Relaxed surfaces of NiCo2 (P-3m1)

Miller indices refer to the conventional cell with roughly a = 2.5 Å, c = 6.0 Å. A slab's termination, or an adsorbate's site, needn't be the most stable one. Unless it was free, the lattice is the bulk crystal's, which may come from another functional.

A (0001) slab (6 Co and 3 Ni atoms, net moment 12.8 μB), relaxed in r2SCAN+rVV10 with the first 3 atoms held:
9
Lattice="2.454 0 0 -1.227 2.1252 0 0 0 30.1299" pbc="T T F"
Co 0 1.417 13.056
Co 1.227 0.708 15.045
Ni 0 0 17.074
Co 0 1.417 7.052
Co 1.227 0.708 8.989
Ni 0 0 11.03
Co 0 1.417 19.097
Co 1.227 0.708 21.093
Ni 0 0 23.085

A (01-11) slab (12 Co and 6 Ni atoms, net moment 26.3 μB), relaxed in r2SCAN+rVV10:
18
Lattice="2.454 0 0 -1.227 6.4088 0 0 0 24.0537" pbc="T T F"
Ni -0.001 0.018 7.043
Co 1.226 2.14 7.057
Co -0.001 4.296 7.055
Ni 1.226 0.702 9.021
Co -0.001 2.858 8.99
Co 1.226 4.963 9.009
Ni 0 1.403 11.02
Co 1.227 3.546 11.026
Co 0 5.663 11.041
Ni 1.227 2.121 13.034
Co 0 4.27 13.013
Co 1.227 6.386 13.028
Ni 0.001 2.822 15.033
Co 1.228 4.969 15.045
Co 1.228 0.666 15.064
Co 0.001 1.384 16.997
Ni 1.228 3.505 17.011
Co 0.001 5.636 16.999

A (01-12) slab (12 Co and 6 Ni atoms, net moment 26.6 μB), relaxed in r2SCAN+rVV10 with the first 8 atoms held:
18
Lattice="2.454 0 0 0 7.3907 0 0 0 23.8644" pbc="T T F"
Co 1.227 4.512 9.9
Ni 0 2.444 10.487
Co 1.227 0.377 11.074
Co 0 5.734 11.639
Ni 1.227 3.667 12.226
Co 0 1.6 12.813
Co 1.227 6.956 13.377
Ni 0 4.889 13.964
Ni 0 0.011 7.101
Co 1.227 5.39 7.64
Co 0 3.315 8.178
Ni 1.227 1.277 8.726
Co 0 6.566 9.339
Co 1.227 2.815 14.577
Co 0 0.723 15.15
Ni 1.227 6.093 15.697
Co 0 4.066 16.215
Co 1.227 1.985 16.742

A (10-10) slab (20 Co and 10 Ni atoms, net moment 44.2 μB), relaxed in r2SCAN+rVV10:
30
Lattice="2.454 0 0 0 12.0924 0 0 0 24.6461" pbc="T T F"
Ni 0 0.032 7.12
Co 1.227 1.977 7.803
Co 1.227 8.091 7.79
Co 0 10.075 8.407
Co 0 4.03 8.474
Ni 1.227 6.046 9.051
Ni 1.227 12.073 9.179
Co 0 8.061 9.821
Co 0 2.033 9.858
Co 1.227 4.021 10.535
Co 1.227 10.048 10.567
Ni 0 6.044 11.217
Ni 0 0 11.297
Co 1.227 2.03 11.985
Co 1.227 8.073 11.962
Co 0 4.016 12.662
Co 0 10.065 12.684
Ni 1.227 6.046 13.349
Ni 1.227 0.002 13.429
Co 0 2.025 14.111
Co 0 8.09 14.079
Co 1.227 4.013 14.788
Co 1.227 10.078 14.825
Ni 0 6.066 15.467
Ni 0 0.001 15.595
Co 1.227 2.016 16.172
Co 1.227 8.064 16.239
Co 0 4.069 16.843
Co 0 10.048 16.856
Ni 1.227 6.015 17.526
